Relaxed crystal structures

LiMnTe2 (P-3m1), relaxed in r2SCAN:
{"group": "P-3m1", "cell": {"a": 4.074, "c": 6.683}, "sites": [["Mn", "1a", 0, 0, 0], ["Li", "1b", 0, 0, 0.5], ["Te", "2d", "1/3", "2/3", 0.234]]}

NaMnTe2 (Fd-3m), relaxed in r2SCAN:
{"group": "Fd-3m", "origin": 2, "cell": {"a": 11.969}, "sites": [["Na", "16c", 0, 0, 0], ["Mn", "16d", 0.5, 0.5, 0.5], ["Te", "32e", 0.2618, 0.2618, 0.2618]]}

MnAlAs2 (I-42d), relaxed in r2SCAN:
{"group": "I-42d", "cell": {"a": 5.741, "c": 11.271}, "sites": [["Al", "4a", 0, 0, 0], ["Mn", "4b", 0, 0, 0.5], ["As", "8d", 0.2474, 0.25, 0.125]]}

CuMnTe2 (Pna21), relaxed in r2SCAN:
{"group": "Pna2_1", "cell": {"a": 7.36, "b": 8.42, "c": 7.177}, "sites": [["Mn", "4a", 0.0832, 0.1246, 0], ["Cu", "4a", 0.0824, 0.6241, 0.0015], ["Te", "4a", 0.0915, 0.1341, 0.3745], ["Te", "4a", 0.0786, 0.6168, 0.3582]]}

CuMnTe2 (Pca21), relaxed in r2SCAN:
{"group": "Pca2_1", "cell": {"a": 7.368, "b": 8.467, "c": 14.244}, "sites": [["Mn", "4a", 0.9148, 0.1252, 0], ["Cu", "4a", 0.9156, 0.6261, -0.0012], ["Mn", "4a", 0.2492, 0.6251, 0.2491], ["Cu", "4a", 0.2515, 0.125, 0.2507], ["Te", "4a", 0.9246, 0.1165, 0.1887], ["Te", "4a", 0.9108, 0.6336, 0.1791], ["Te", "4a", 0.2573, 0.6163, 0.4374], ["Te", "4a", 0.247, 0.1326, 0.4299]]}
